Relaxed point defects in Al2CS (P-3m1)

Each is one defect in a periodic cell, named by the atoms that it adds and removes. Nearby atoms may have rearranged, and its site needn't be the most stable one. Unless it was free, the lattice is the bulk crystal's, which may come from another functional.

One S vacancy (Al36C18S17, charge -2), relaxed in r2SCAN+rVV10:
71
Lattice="10.4771 0 0 5.2385 9.0734 0 0 0 11.6947" pbc="T T T"
Al 1.761 1.012 0.886
Al 5.253 1.031 0.856
Al 8.748 1.023 0.86
Al 3.493 4.038 0.859
Al 6.982 4.033 0.854
Al 10.483 4.05 0.891
Al 5.233 7.066 0.855
Al 8.739 7.065 0.878
Al 12.243 7.066 0.859
C 3.506 2.024 1.229
C 6.989 2.022 1.214
C 5.235 5.045 1.201
C 8.72 5.049 1.232
C 12.232 5.054 1.231
C 6.986 8.058 1.231
C 10.486 8.074 1.209
C 13.972 8.073 1.216
C 10.491 2.026 1.25
Al 3.505 2.028 3.138
Al 6.993 2.025 3.126
Al 5.24 5.046 3.114
Al 8.729 5.046 3.141
Al 12.233 5.052 3.141
Al 6.987 8.068 3.14
Al 10.49 8.078 3.122
Al 13.976 8.076 3.128
Al 10.488 2.026 3.151
S 1.758 1.013 4.23
S 5.25 1.015 4.217
S 8.739 1.019 4.227
S 3.503 4.044 4.224
S 6.983 4.042 4.215
S 10.482 4.044 4.232
S 5.242 7.058 4.213
S 8.745 7.069 4.21
S 12.23 7.07 4.219
S 7.036 7.97 7.449
S 7.017 1.98 7.528
S 5.177 5.027 7.546
S 8.693 5.078 7.478
S 10.462 8.055 7.494
S 13.927 8.092 7.492
S 3.316 1.946 7.578
S 12.086 4.938 7.569
Al 5.217 1.016 8.528
Al 9.239 1.23 8.539
Al 7.004 4.003 8.525
Al 12.218 7.034 8.531
Al 5.223 7.159 8.522
Al 1.357 0.885 8.592
Al 10.244 3.751 8.597
Al 3.418 3.993 8.552
Al 8.733 7.038 8.56
C 1.769 1.009 10.53
C 5.251 1.02 10.464
C 8.769 1.034 10.494
C 3.488 4.038 10.48
C 6.996 4.044 10.465
C 10.484 4.065 10.539
C 5.248 7.075 10.465
C 8.742 7.066 10.487
C 12.235 7.072 10.467
Al 7.026 2.009 10.737
Al 13.978 8.11 10.746
Al 3.483 2.005 10.77
Al 10.5 2.037 10.829
Al 8.743 5.046 10.806
Al 12.205 5.048 10.777
Al 5.237 5.051 10.751
Al 6.993 8.079 10.806
Al 10.486 8.075 10.786

One C vacancy (Al36C17S18, charge -4), loosely relaxed in r2SCAN+rVV10:
71
Lattice="10.4771 0 0 5.2385 9.0734 0 0 0 11.6947" pbc="T T T"
Al 5.241 1.018 0.93
Al 3.477 4.022 0.9
Al 7.005 4.023 0.905
Al 8.72 7.05 0.938
Al 5.242 7.078 0.908
Al 12.235 7.052 0.931
Al 1.591 1.099 0.983
Al 8.897 1.102 0.988
Al 10.484 3.856 0.979
C 3.504 1.998 1.186
C 6.974 2.003 1.193
C 5.236 5.036 1.201
C 8.728 5.05 1.196
C 12.221 5.058 1.184
C 6.993 8.057 1.198
C 10.474 8.06 1.204
C 13.955 8.063 1.198
Al 10.49 2.03 2.753
Al 3.296 1.973 3.114
Al 7.145 1.97 3.123
Al 8.853 4.899 3.12
Al 12.086 4.878 3.109
Al 5.238 5.039 3.112
Al 10.472 8.059 3.133
Al 6.926 8.242 3.121
Al 14.005 8.216 3.127
S 5.23 1.045 4.076
S 3.478 4.022 4.145
S 8.693 7.036 4.074
S 12.249 7.021 4.076
S 6.992 4.021 4.156
S 5.234 7.067 4.157
S 1.863 0.932 4.501
S 8.616 0.936 4.474
S 10.466 4.179 4.505
S 10.478 2.015 7.43
S 3.512 2.033 7.458
S 6.972 2.03 7.475
S 5.237 5.039 7.504
S 8.701 5.045 7.458
S 12.25 5.047 7.46
S 6.973 8.032 7.459
S 13.977 8.045 7.474
S 10.479 8.066 7.464
Al 1.756 0.999 8.513
Al 8.736 1.01 8.532
Al 10.477 4.044 8.513
Al 5.238 1.009 8.571
Al 3.487 4.027 8.582
Al 6.992 4.03 8.585
Al 5.24 7.063 8.588
Al 8.731 7.056 8.568
Al 12.225 7.055 8.571
C 1.773 1.001 10.412
C 8.738 1.014 10.434
C 10.484 4.06 10.412
C 5.25 1.006 10.474
C 3.494 4.032 10.483
C 6.999 4.033 10.487
C 5.246 7.068 10.491
C 8.744 7.065 10.472
C 12.227 7.07 10.473
Al 3.478 1.984 10.846
Al 10.495 2.026 10.776
Al 5.242 5.042 10.835
Al 8.77 5.042 10.85
Al 12.192 5.044 10.845
Al 10.477 8.063 10.84
Al 7.012 1.987 10.853
Al 7.005 8.097 10.851
Al 13.959 8.102 10.854

One C vacancy (Al36C17S18, charge -2), relaxed in r2SCAN+rVV10:
71
Lattice="10.4771 0 0 5.2385 9.0734 0 0 0 11.6947" pbc="T T T"
Al 8.789 1.023 0.821
Al 5.235 1.005 0.897
Al 3.47 4.018 0.926
Al 6.988 4.037 0.893
Al 5.248 7.046 0.886
Al 8.735 7.042 0.926
Al 12.227 7.056 0.897
Al 1.641 0.95 0.996
Al 10.422 3.964 1.01
C 3.49 1.992 1.23
C 6.991 2.009 1.17
C 5.223 5.023 1.21
C 8.698 5.062 1.229
C 12.212 5.058 1.224
C 7.004 7.984 1.208
C 10.481 8.061 1.214
C 13.972 8.06 1.165
Al 10.764 2.132 2.836
Al 7.059 2.041 3.083
Al 5.252 5.062 3.125
Al 10.494 8.082 3.139
Al 14.021 8.13 3.077
Al 6.963 8.238 3.133
Al 3.422 1.991 3.168
Al 8.825 5.012 3.166
Al 12.148 4.997 3.163
S 8.92 1.128 3.972
S 8.725 7.099 4.146
S 5.319 1.047 4.158
S 7.005 4.045 4.179
S 3.509 4.056 4.183
S 5.256 7.098 4.17
S 12.288 7.117 4.153
S 1.899 0.995 4.488
S 10.497 4.214 4.468
S 6.944 2.022 7.445
S 13.962 8.022 7.441
S 3.468 2.011 7.502
S 10.463 2.004 7.471
S 5.218 5.021 7.494
S 8.718 5.027 7.492
S 12.214 5.016 7.498
S 6.975 8.05 7.497
S 10.469 8.056 7.469
Al 8.69 0.981 8.49
Al 1.721 0.996 8.583
Al 5.215 0.999 8.563
Al 3.473 4.016 8.595
Al 6.977 4.026 8.566
Al 10.462 4.012 8.58
Al 5.233 7.043 8.562
Al 8.731 7.044 8.568
Al 12.21 7.037 8.557
C 8.658 0.965 10.388
C 1.709 0.998 10.506
C 5.209 1 10.475
C 3.47 4.016 10.505
C 6.979 4.031 10.477
C 10.461 4.002 10.502
C 5.237 7.041 10.472
C 8.742 7.049 10.477
C 12.208 7.035 10.469
Al 6.959 2.002 10.799
Al 10.396 1.97 10.777
Al 5.218 5.021 10.825
Al 6.992 8.049 10.843
Al 13.951 8.041 10.794
Al 10.469 8.054 10.822
Al 3.445 1.989 10.864
Al 8.738 5.035 10.851
Al 12.184 5.016 10.86

One C vacancy (Al36C17S18, charge -3, atomic moments summing to 0.4 μB), relaxed in r2SCAN+rVV10:
71
Lattice="10.4771 0 0 5.2385 9.0734 0 0 0 11.6947" pbc="T T T"
Al 5.237 1.01 0.916
Al 8.901 1.087 0.897
Al 3.464 4.016 0.916
Al 6.998 4.032 0.898
Al 8.723 7.048 0.926
Al 5.246 7.062 0.895
Al 12.228 7.052 0.917
Al 1.561 1.03 0.979
Al 10.427 3.867 0.985
C 3.472 1.99 1.219
C 6.993 2.006 1.191
C 5.225 5.027 1.205
C 12.199 5.039 1.216
C 8.714 5.058 1.203
C 6.995 8.03 1.198
C 10.476 8.06 1.211
C 13.966 8.067 1.188
Al 10.55 2.045 2.841
Al 7.093 2 3.111
Al 8.846 4.947 3.129
Al 5.248 5.048 3.118
Al 12.133 4.968 3.149
Al 10.477 8.065 3.136
Al 6.946 8.233 3.121
Al 14.013 8.172 3.107
Al 3.388 1.978 3.151
S 5.274 1.034 4.137
S 8.707 7.058 4.111
S 12.265 7.078 4.131
S 3.499 4.039 4.173
S 7.005 4.033 4.168
S 5.248 7.079 4.167
S 8.768 1.033 4.275
S 1.871 0.975 4.468
S 10.497 4.178 4.468
S 10.473 2.013 7.438
S 3.501 2.027 7.473
S 6.961 2.028 7.459
S 5.226 5.03 7.504
S 8.702 5.041 7.459
S 12.24 5.039 7.472
S 6.974 8.035 7.462
S 13.971 8.037 7.458
S 10.479 8.065 7.476
Al 1.747 0.994 8.527
Al 8.719 0.999 8.51
Al 10.468 4.04 8.527
Al 5.232 1.011 8.576
Al 3.478 4.02 8.593
Al 6.986 4.029 8.576
Al 12.223 7.047 8.572
Al 5.238 7.056 8.575
Al 8.731 7.052 8.563
C 1.754 0.992 10.433
C 8.709 0.995 10.411
C 10.47 4.048 10.432
C 5.235 1.008 10.485
C 3.477 4.021 10.5
C 6.989 4.032 10.482
C 5.241 7.056 10.481
C 8.743 7.061 10.471
C 12.222 7.053 10.481
Al 6.998 1.992 10.833
Al 10.469 2.012 10.753
Al 5.227 5.03 10.831
Al 8.755 5.043 10.842
Al 7.001 8.078 10.839
Al 10.475 8.06 10.832
Al 13.957 8.082 10.829
Al 3.455 1.979 10.858
Al 12.178 5.027 10.855

One C vacancy (Al36C17S18, charge -1, atomic moments summing to 0.4 μB), relaxed in r2SCAN+rVV10:
71
Lattice="10.4771 0 0 5.2385 9.0734 0 0 0 11.6947" pbc="T T T"
Al 8.761 0.99 0.796
Al 1.659 0.986 0.929
Al 5.231 1.002 0.887
Al 3.479 4.027 0.915
Al 6.991 4.03 0.895
Al 5.239 7.045 0.883
Al 8.729 7.053 0.918
Al 12.219 7.059 0.892
Al 10.461 3.989 1.003
C 3.468 2.001 1.219
C 6.997 2.005 1.174
C 5.232 5.024 1.213
C 8.712 5.054 1.243
C 12.224 5.061 1.232
C 6.978 8.033 1.221
C 10.473 8.064 1.217
C 13.969 8.052 1.171
Al 10.707 2.291 2.981
Al 7.051 2.036 3.092
Al 5.254 5.05 3.131
Al 6.99 8.141 3.148
Al 10.499 8.083 3.141
Al 14.019 8.116 3.087
Al 3.462 2.009 3.152
Al 8.812 5.02 3.178
Al 12.173 5.029 3.171
S 8.907 1.119 4
S 5.303 1.042 4.171
S 7.008 4.039 4.191
S 3.507 4.051 4.195
S 5.253 7.078 4.188
S 8.743 7.093 4.189
S 12.285 7.123 4.176
S 1.807 1.023 4.331
S 10.503 4.215 4.487
S 6.945 2.022 7.44
S 13.958 8.017 7.439
S 3.472 2.013 7.483
S 10.462 2.003 7.474
S 5.224 5.02 7.491
S 8.731 5.022 7.515
S 12.204 5.01 7.515
S 6.977 8.044 7.484
S 10.461 8.052 7.484
Al 8.684 0.974 8.481
Al 1.732 0.991 8.556
Al 5.217 1.002 8.554
Al 3.479 4.017 8.583
Al 6.978 4.022 8.566
Al 10.465 3.996 8.606
Al 5.232 7.041 8.553
Al 8.722 7.043 8.577
Al 12.208 7.036 8.556
C 8.657 0.954 10.385
C 1.731 0.989 10.479
C 5.213 1.002 10.472
C 3.48 4.02 10.497
C 6.985 4.028 10.481
C 10.469 3.978 10.54
C 5.239 7.04 10.469
C 8.733 7.043 10.492
C 12.203 7.031 10.472
Al 10.409 1.933 10.754
Al 3.459 1.998 10.833
Al 6.96 2.003 10.787
Al 5.228 5.021 10.819
Al 6.984 8.049 10.829
Al 13.95 8.027 10.781
Al 10.466 8.054 10.817
Al 8.738 5.024 10.855
Al 12.2 5.015 10.853

One Al vacancy (Al35C18S18, charge -3), loosely relaxed in r2SCAN+rVV10:
71
Lattice="10.4771 0 0 5.2385 9.0734 0 0 0 11.6947" pbc="T T T"
Al 5.236 1.023 0.911
Al 3.483 4.028 0.903
Al 6.996 4.025 0.903
Al 8.714 7.048 0.911
Al 12.234 7.047 0.911
Al 5.237 7.073 0.904
Al 1.657 1.061 1.015
Al 8.813 1.057 1.008
Al 10.477 3.929 1.014
C 10.469 2.011 1.052
C 3.487 2.014 1.217
C 6.98 2.011 1.218
C 5.236 5.039 1.207
C 8.729 5.034 1.215
C 12.218 5.035 1.216
C 6.979 8.066 1.215
C 10.471 8.061 1.219
C 13.962 8.063 1.217
Al 5.242 5.045 3.128
Al 10.474 8.063 3.147
Al 3.42 1.98 3.154
Al 7.055 1.973 3.155
Al 8.802 4.994 3.153
Al 12.155 4.995 3.153
Al 13.966 8.149 3.154
Al 6.98 8.152 3.153
S 1.725 1.026 4.138
S 10.48 4.003 4.134
S 5.234 1.018 4.174
S 8.739 1.015 4.162
S 3.503 4.04 4.18
S 6.981 4.034 4.18
S 12.228 7.048 4.173
S 5.237 7.057 4.18
S 8.722 7.052 4.17
S 10.472 2.013 7.421
S 3.507 2.025 7.458
S 6.963 2.024 7.459
S 5.238 5.04 7.508
S 8.712 5.048 7.458
S 12.238 5.048 7.459
S 6.983 8.045 7.457
S 13.966 8.043 7.46
S 10.473 8.062 7.492
Al 1.745 1.009 8.518
Al 8.726 1.006 8.52
Al 10.476 4.031 8.518
Al 5.236 1.015 8.575
Al 3.481 4.026 8.574
Al 6.996 4.025 8.575
Al 5.238 7.071 8.575
Al 8.721 7.051 8.576
Al 12.228 7.051 8.575
C 1.77 1.002 10.415
C 8.711 0.999 10.417
C 10.482 4.059 10.414
C 5.241 1.011 10.485
C 3.491 4.033 10.483
C 6.996 4.031 10.483
C 5.242 7.071 10.483
C 8.732 7.06 10.486
C 12.226 7.06 10.485
Al 3.463 1.992 10.838
Al 7.01 1.99 10.837
Al 10.475 2.015 10.791
Al 5.24 5.043 10.825
Al 8.768 5.026 10.839
Al 12.187 5.027 10.837
Al 6.99 8.106 10.839
Al 10.475 8.063 10.829
Al 13.959 8.102 10.838

One Al vacancy (Al35C18S18, charge -2, atomic moments summing to 0.5 μB), loosely relaxed in r2SCAN+rVV10:
71
Lattice="10.4771 0 0 5.2385 9.0734 0 0 0 11.6947" pbc="T T T"
Al 5.237 1.016 0.905
Al 3.491 4.033 0.901
Al 6.987 4.031 0.904
Al 5.237 7.062 0.904
Al 8.722 7.052 0.905
Al 12.229 7.052 0.905
Al 1.711 1.029 1.027
Al 8.761 1.027 1.017
Al 10.477 3.992 1.031
C 10.471 2.012 1.109
C 3.498 2.019 1.21
C 6.97 2.017 1.215
C 5.235 5.039 1.215
C 8.717 5.044 1.21
C 12.229 5.044 1.209
C 6.982 8.051 1.211
C 10.472 8.062 1.226
C 13.963 8.052 1.215
Al 3.446 1.993 3.145
Al 5.24 5.044 3.139
Al 8.776 5.013 3.146
Al 12.179 5.013 3.145
Al 6.983 8.12 3.147
Al 7.027 1.986 3.153
Al 10.473 8.063 3.155
Al 13.962 8.12 3.153
S 1.676 1.054 4.001
S 10.48 3.943 3.991
S 8.769 1.033 4.051
S 5.229 1.016 4.194
S 3.499 4.038 4.191
S 6.981 4.036 4.188
S 12.224 7.045 4.194
S 5.238 7.056 4.188
S 8.722 7.052 4.19
S 3.496 2.019 7.471
S 6.976 2.018 7.477
S 10.475 2.014 7.456
S 5.235 5.038 7.501
S 8.724 5.041 7.475
S 12.228 5.042 7.471
S 6.983 8.057 7.475
S 10.475 8.063 7.498
S 13.967 8.056 7.477
Al 1.748 1.007 8.542
Al 8.728 1.007 8.543
Al 10.477 4.033 8.543
Al 5.236 1.012 8.571
Al 3.485 4.029 8.57
Al 6.99 4.029 8.572
Al 5.238 7.063 8.572
Al 8.726 7.053 8.571
Al 12.226 7.052 8.571
C 1.751 1.011 10.457
C 5.243 1.009 10.483
C 8.734 1.012 10.458
C 3.493 4.035 10.481
C 6.992 4.034 10.483
C 10.481 4.037 10.458
C 5.242 7.066 10.482
C 8.736 7.062 10.482
C 12.224 7.062 10.482
Al 10.479 2.016 10.745
Al 3.476 2.005 10.837
Al 7 2.004 10.839
Al 5.239 5.042 10.825
Al 8.751 5.031 10.84
Al 12.204 5.032 10.838
Al 6.986 8.087 10.84
Al 10.476 8.065 10.829
Al 13.966 8.085 10.84

One interstitial S atom (Al36C18S19, charge -2), loosely relaxed in r2SCAN+rVV10:
73
Lattice="10.4771 0 0 5.2385 9.0734 0 0 0 11.6947" pbc="T T T"
Al 5.242 1.001 0.774
Al 3.489 4.037 0.775
Al 6.994 4.036 0.776
Al 1.767 1.018 0.997
Al 8.715 1.015 0.992
Al 10.479 3.999 0.958
Al 5.238 7.038 0.991
Al 8.703 7.073 0.958
Al 12.249 7.07 0.959
C 3.537 2.04 1.066
C 6.938 2.042 1.072
C 5.239 4.984 1.072
C 8.719 5.031 1.215
C 12.231 5.029 1.213
C 10.473 8.073 1.213
C 10.475 1.99 1.299
C 6.964 8.072 1.298
C 13.98 8.068 1.292
Al 3.7 2.135 2.942
Al 6.788 2.135 2.95
Al 5.244 4.811 2.952
Al 8.713 5.028 3.146
Al 12.246 5.022 3.145
Al 10.474 8.094 3.144
Al 10.479 1.833 3.329
Al 14.111 8.146 3.322
Al 6.83 8.157 3.329
S 2.136 1.228 3.973
S 8.343 1.205 3.972
S 5.22 6.625 3.971
S 5.242 1.046 4.16
S 3.527 4.016 4.16
S 6.964 4.02 4.169
S 10.481 4.012 4.189
S 8.718 7.068 4.189
S 12.225 7.057 4.19
S 0.015 0.01 4.829
S 3.48 2.007 7.449
S 6.998 2.007 7.451
S 10.475 2.03 7.492
S 5.239 5.054 7.451
S 8.753 5.052 7.475
S 12.2 5.051 7.475
S 10.476 8.036 7.473
S 6.997 8.055 7.49
S 13.957 8.056 7.489
Al 5.24 0.992 8.502
Al 3.481 4.039 8.502
Al 6.999 4.039 8.503
Al 1.734 0.999 8.564
Al 8.746 0.998 8.567
Al 10.478 4.018 8.59
Al 5.239 7.073 8.566
Al 8.72 7.063 8.589
Al 12.234 7.062 8.587
C 5.246 0.984 10.404
C 3.475 4.051 10.404
C 7.015 4.05 10.406
C 1.743 1.006 10.479
C 8.746 1.004 10.481
C 10.483 4.023 10.505
C 5.243 7.071 10.481
C 8.726 7.066 10.505
C 12.236 7.064 10.502
Al 3.484 2.01 10.738
Al 6.998 2.01 10.741
Al 5.241 5.053 10.74
Al 8.758 5.055 10.82
Al 12.2 5.054 10.819
Al 10.478 8.036 10.819
Al 10.48 1.988 10.88
Al 6.964 8.08 10.879
Al 13.989 8.075 10.878

One interstitial S atom (Al36C18S19, charge -1, atomic moments summing to 0.6 μB), loosely relaxed in r2SCAN+rVV10:
73
Lattice="10.4771 0 0 5.2385 9.0734 0 0 0 11.6947" pbc="T T T"
Al 5.255 0.993 0.789
Al 6.98 4.029 0.834
Al 3.49 4.052 0.791
Al 8.726 0.993 0.911
Al 10.464 3.987 0.936
Al 12.193 7.037 0.883
Al 5.224 7.054 0.9
Al 8.69 7.061 0.931
Al 1.777 1.021 0.977
C 6.964 2.02 1.13
C 3.555 2.05 1.08
C 5.233 5.018 1.133
C 8.714 5.025 1.224
C 12.215 5.014 1.201
C 13.931 8.037 1.194
C 10.452 8.066 1.201
C 10.464 1.972 1.289
C 6.945 8.062 1.269
Al 3.829 2.201 2.941
Al 6.92 2.033 3.028
Al 5.225 4.985 3.035
Al 8.72 5.022 3.148
Al 12.207 4.971 3.124
Al 13.884 8.012 3.116
Al 10.415 8.082 3.126
Al 10.5 1.839 3.29
Al 6.858 8.149 3.257
S 2.202 1.198 3.821
S 8.479 0.974 4.081
S 5.118 6.879 4.09
S 5.285 1.026 4.18
S 6.956 4.014 4.158
S 10.462 3.968 4.206
S 3.53 4.052 4.179
S 12.135 6.997 4.175
S 8.674 7.058 4.203
S 0.457 0.374 5.09
S 3.473 2.007 7.452
S 6.991 2.012 7.459
S 5.238 5.048 7.458
S 8.74 5.047 7.484
S 12.194 5.04 7.469
S 7.005 8.047 7.537
S 10.461 8.042 7.465
S 13.96 8.064 7.475
S 10.465 2.058 7.564
Al 5.238 0.994 8.506
Al 3.479 4.04 8.507
Al 6.991 4.036 8.527
Al 12.215 7.055 8.548
Al 1.741 1.008 8.578
Al 8.731 1.004 8.566
Al 10.463 4.043 8.605
Al 8.725 7.047 8.593
Al 5.233 7.064 8.557
C 5.254 0.988 10.415
C 6.998 4.04 10.439
C 3.483 4.056 10.416
C 1.757 1.013 10.494
C 8.738 0.994 10.479
C 10.468 4.017 10.516
C 12.201 7.044 10.465
C 5.23 7.069 10.47
C 8.714 7.055 10.506
Al 3.502 2.021 10.748
Al 6.997 2.012 10.762
Al 10.484 1.985 10.849
Al 8.739 5.043 10.831
Al 12.194 5.03 10.799
Al 5.242 5.05 10.76
Al 10.454 8.042 10.796
Al 6.965 8.081 10.845
Al 13.948 8.052 10.815

One interstitial C atom (Al36C19S18, charge +2), loosely relaxed in r2SCAN+rVV10:
73
Lattice="10.4771 0 0 5.2385 9.0734 0 0 0 11.6947" pbc="T T T"
Al 1.924 0.897 0.78
Al 8.535 0.903 0.788
Al 10.464 4.238 0.818
Al 5.226 1.008 0.876
C 10.486 1.946 0.941
Al 3.481 4.034 0.88
Al 6.968 4.037 0.881
Al 5.226 7.054 0.871
Al 8.724 7.064 0.878
Al 12.206 7.063 0.881
C 3.478 2.019 1.215
C 6.969 2.02 1.217
C 5.22 5.039 1.205
C 8.711 5.043 1.23
C 12.211 5.041 1.23
C 6.964 8.058 1.213
C 10.46 8.067 1.197
C 13.96 8.061 1.215
C 10.423 2.168 2.181
Al 5.223 5.051 3.13
Al 10.463 8.085 3.125
Al 3.476 2.033 3.151
Al 6.968 2.034 3.155
Al 8.71 5.07 3.171
Al 12.215 5.066 3.171
Al 6.953 8.085 3.15
Al 13.972 8.083 3.153
Al 10.449 2.116 4.124
S 5.222 1.025 4.194
S 3.479 4.044 4.208
S 6.971 4.047 4.211
S 5.227 7.068 4.21
S 8.708 7.1 4.197
S 12.218 7.095 4.193
S 1.844 0.964 4.39
S 8.59 0.957 4.407
S 10.46 4.289 4.483
S 5.227 5.034 7.446
S 3.493 2.019 7.465
S 6.968 2.022 7.462
S 10.464 2.009 7.514
S 8.716 5.035 7.475
S 12.214 5.037 7.478
S 6.975 8.041 7.458
S 13.956 8.047 7.461
S 10.467 8.059 7.455
Al 1.784 0.972 8.503
Al 5.233 0.996 8.526
Al 8.675 0.976 8.51
Al 3.494 4.038 8.53
Al 6.96 4.038 8.53
Al 10.466 4.066 8.531
Al 5.226 7.036 8.523
Al 8.732 7.056 8.528
Al 12.204 7.057 8.532
C 1.771 0.987 10.438
C 8.704 0.995 10.448
C 5.234 1.015 10.455
C 3.492 4.04 10.459
C 6.969 4.042 10.459
C 10.47 4.034 10.474
C 5.231 7.046 10.452
C 8.725 7.052 10.458
C 12.216 7.053 10.461
Al 10.476 1.987 10.602
Al 3.515 2.044 10.748
Al 6.945 2.046 10.748
Al 6.967 8.015 10.742
Al 13.967 8.02 10.747
Al 5.226 5.038 10.794
Al 8.683 5.048 10.755
Al 12.248 5.047 10.76
Al 10.467 8.066 10.79

One interstitial C atom (Al36C19S18, charge +4), relaxed in r2SCAN+rVV10:
73
Lattice="10.4771 0 0 5.2385 9.0734 0 0 0 11.6947" pbc="T T T"
Al 1.904 1.099 0.809
Al 8.576 1.105 0.81
Al 10.475 4.224 0.824
Al 5.245 6.868 0.807
Al 8.885 6.965 0.825
Al 12.063 6.964 0.826
Al 5.24 1.046 0.857
Al 3.526 4.014 0.858
Al 6.955 4.014 0.858
C 3.534 2.039 1.221
C 6.94 2.042 1.222
C 5.239 4.984 1.222
C 8.698 5.023 1.204
C 12.248 5.021 1.202
C 10.472 8.094 1.201
C 10.483 1.503 1.364
C 6.552 8.318 1.358
C 14.403 8.313 1.354
C 5.235 9.065 1.417
Al 8.694 5.019 3.148
Al 12.261 5.019 3.145
Al 10.477 8.107 3.145
Al 3.506 2.024 3.168
Al 6.972 2.026 3.169
Al 5.241 5.024 3.169
Al 10.481 1.937 3.33
Al 6.92 8.106 3.33
Al 14.041 8.105 3.327
S 10.479 4.03 4.147
S 8.73 7.06 4.149
S 12.232 7.062 4.143
S 5.241 1.009 4.226
S 3.495 4.034 4.227
S 6.986 4.034 4.232
S 1.794 1.035 4.337
S 8.688 1.037 4.335
S 5.243 7.006 4.336
S 3.495 2.017 7.432
S 6.983 2.015 7.432
S 5.239 5.036 7.433
S 10.478 2.023 7.513
S 8.745 5.049 7.504
S 12.208 5.051 7.51
S 10.479 8.045 7.51
S 6.99 8.062 7.511
S 13.965 8.062 7.505
Al 1.779 1.026 8.508
Al 5.24 1.021 8.492
Al 8.702 1.023 8.51
Al 3.504 4.026 8.492
Al 6.975 4.025 8.49
Al 5.238 7.022 8.509
Al 10.477 4.033 8.554
Al 8.729 7.058 8.554
Al 12.233 7.062 8.558
C 5.242 1.029 10.432
C 3.512 4.026 10.432
C 6.973 4.025 10.431
C 1.769 1.022 10.463
C 8.717 1.024 10.464
C 10.48 4.011 10.519
C 5.245 7.036 10.463
C 8.711 7.073 10.518
C 12.256 7.076 10.522
Al 3.537 2.041 10.715
Al 6.942 2.042 10.713
Al 10.479 1.978 10.673
Al 5.24 4.987 10.712
Al 8.674 5.009 10.741
Al 12.281 5.008 10.743
Al 6.951 8.086 10.674
Al 10.477 8.13 10.743
Al 14.008 8.085 10.689

One interstitial C atom (Al36C19S18, charge -2), loosely relaxed in r2SCAN+rVV10:
73
Lattice="10.4771 0 0 5.2385 9.0734 0 0 0 11.6947" pbc="T T T"
Al 5.205 1.012 0.899
Al 8.708 0.999 0.864
Al 3.479 3.999 0.899
Al 6.963 4.019 0.874
Al 10.442 4.001 0.871
Al 5.22 7.04 0.862
Al 8.688 7.04 0.871
Al 12.191 7.037 0.888
Al 1.732 0.999 1.112
C 6.948 8.006 1.149
C 3.498 2.015 1.213
C 6.965 2.004 1.191
C 10.41 2.011 1.15
C 5.219 5.025 1.192
C 8.702 5.021 1.191
C 12.19 5.016 1.204
C 10.441 8.045 1.203
C 13.936 8.044 1.205
Al 10.505 1.926 3.084
Al 6.968 1.99 3.108
Al 5.207 5.039 3.109
Al 8.72 5.035 3.115
Al 12.203 5.002 3.126
Al 6.919 8.144 3.082
Al 10.436 8.069 3.125
Al 13.956 8.058 3.13
Al 3.293 1.902 3.204
C 1.6 0.932 3.454
S 5.239 1.003 4.148
S 3.486 4.036 4.149
S 8.707 0.999 4.188
S 6.967 4.023 4.171
S 10.453 3.987 4.168
S 5.222 7.045 4.187
S 12.189 7.036 4.178
S 8.679 7.062 4.16
S 2.181 1.236 5.169
S 3.517 2.028 7.542
S 6.961 1.997 7.476
S 10.422 2.004 7.476
S 5.21 5.023 7.478
S 8.707 5.024 7.467
S 12.202 5.019 7.475
S 6.948 8.014 7.479
S 13.937 8.042 7.47
S 10.449 8.055 7.472
Al 1.725 0.992 8.513
Al 6.961 4.016 8.546
Al 10.451 4.005 8.55
Al 5.225 0.991 8.581
Al 8.707 0.992 8.555
Al 3.471 4.024 8.582
Al 5.216 7.039 8.557
Al 8.697 7.045 8.55
Al 12.19 7.037 8.553
C 1.725 0.995 10.428
C 5.222 0.99 10.485
C 8.701 0.981 10.461
C 3.467 4.025 10.486
C 6.964 4.02 10.46
C 10.459 4.023 10.459
C 5.2 7.043 10.462
C 8.714 7.046 10.458
C 12.195 7.041 10.47
Al 3.437 1.981 10.838
Al 6.959 1.993 10.807
Al 10.48 1.975 10.813
Al 5.206 5.025 10.807
Al 8.713 5.03 10.795
Al 12.198 5.02 10.813
Al 13.935 8.044 10.8
Al 6.952 8.085 10.811
Al 10.447 8.052 10.813

One interstitial C atom (Al36C19S18, charge -4), loosely relaxed in r2SCAN+rVV10:
73
Lattice="10.4771 0 0 5.2385 9.0734 0 0 0 11.6947" pbc="T T T"
Al 5.242 0.999 0.93
Al 3.488 4.039 0.929
Al 6.993 4.037 0.929
Al 10.477 4.134 0.86
Al 8.82 7.005 0.861
Al 12.13 7.001 0.862
Al 1.531 0.883 1.005
Al 8.959 0.877 0.999
Al 5.238 7.322 1.001
C 10.486 2.286 1.12
C 7.225 7.939 1.123
C 13.729 7.924 1.128
C 3.463 1.997 1.241
C 7.016 1.992 1.243
C 8.741 5.045 1.181
C 12.208 5.042 1.181
C 5.236 5.078 1.243
C 10.474 8.048 1.182
C 15.709 9.066 2.166
Al 10.479 1.732 3.041
Al 6.742 8.207 3.045
Al 14.206 8.2 3.049
Al 8.752 5.054 3.115
Al 12.201 5.051 3.111
Al 10.476 8.042 3.111
Al 3.442 1.989 3.154
Al 7.043 1.984 3.157
Al 5.24 5.111 3.157
S 10.479 3.984 4.119
S 8.69 7.086 4.122
S 12.26 7.08 4.122
S 5.241 1.002 4.165
S 3.488 4.042 4.165
S 6.994 4.04 4.169
S 1.852 1.073 4.412
S 8.628 1.069 4.422
S 5.24 6.939 4.427
S 8.698 5.017 7.413
S 12.253 5.014 7.418
S 10.474 8.097 7.418
S 3.503 2.017 7.511
S 6.981 2.014 7.52
S 10.476 2.004 7.453
S 5.239 5.034 7.519
S 6.978 8.064 7.453
S 13.975 8.064 7.459
Al 10.474 4.045 8.493
Al 8.745 7.043 8.492
Al 12.207 7.043 8.491
Al 1.732 0.997 8.575
Al 5.24 1.015 8.602
Al 8.753 0.993 8.587
Al 3.503 4.025 8.601
Al 6.977 4.025 8.602
Al 5.24 7.079 8.587
C 10.48 4.087 10.385
C 8.779 7.032 10.386
C 12.183 7.032 10.384
C 1.73 0.999 10.472
C 5.246 1.018 10.506
C 8.767 0.992 10.485
C 3.506 4.034 10.505
C 6.985 4.032 10.506
C 5.244 7.097 10.486
Al 10.485 2.082 10.846
Al 8.73 5.039 10.781
Al 12.226 5.037 10.781
Al 7.046 8.038 10.846
Al 13.91 8.029 10.848
Al 10.478 8.067 10.782
Al 3.438 1.984 10.901
Al 7.047 1.98 10.903
Al 5.24 5.112 10.904
